Relaxed structures: P42/mnm MoO2(100) on Fm-3m Rh(110)

3 cells of MoO2(100) on 4 of Rh(110), with [001] along [1-10]; the film is strained by +3.0% and −0.8% in the plane and −2.2% along its normal. The learned potential PET-MAD placed the film on the substrate, for up to three pairs of terminations. DFT then relaxed up to 6 Å on each side of the interface, with the rest of the substrate held and the rest of the film rigid, and the same atoms of each slab alone.

The strained slab of P42/mnm MoO2(100) alone (15 Mo and 30 O atoms), relaxed in r2SCAN+rVV10:
45
Lattice="2.6831 0 0 0 15.178 0 0 0 25.6" pbc="T T F"
O 0.004 0.869 6.727
O 0.004 5.929 6.727
O 0.004 10.988 6.727
Mo 1.346 0.631 8.084
Mo 1.346 5.691 8.084
Mo 1.346 10.75 8.084
O 0.004 4.467 8.886
O 0.004 9.527 8.886
O 0.004 14.586 8.886
O 1.346 2.072 9.21
O 1.346 7.131 9.21
O 1.346 12.191 9.21
Mo 0.004 3.115 10.431
Mo 0.004 8.174 10.431
Mo 0.004 13.233 10.431
O 1.346 4.227 11.449
O 1.346 9.287 11.449
O 1.346 14.346 11.449
O 0.004 1.687 11.692
O 0.004 6.746 11.692
O 0.004 11.805 11.692
Mo 1.346 0.605 12.794
Mo 1.346 5.664 12.794
Mo 1.346 10.724 12.794
O 0.004 4.615 13.922
O 0.004 9.674 13.922
O 0.004 14.733 13.922
O 1.345 2.077 14.119
O 1.345 7.137 14.119
O 1.345 12.196 14.119
Mo 0.002 3.154 15.156
Mo 0.002 8.213 15.156
Mo 0.002 13.272 15.156
O 1.346 4.176 16.371
O 1.346 9.235 16.371
O 1.346 14.295 16.371
O 0 1.721 16.622
O 0 6.78 16.622
O 0 11.84 16.622
Mo 1.344 0.574 17.521
Mo 1.344 5.633 17.521
Mo 1.344 10.692 17.521
O 0 0.476 18.877
O 0 5.536 18.877
O 0 10.595 18.877
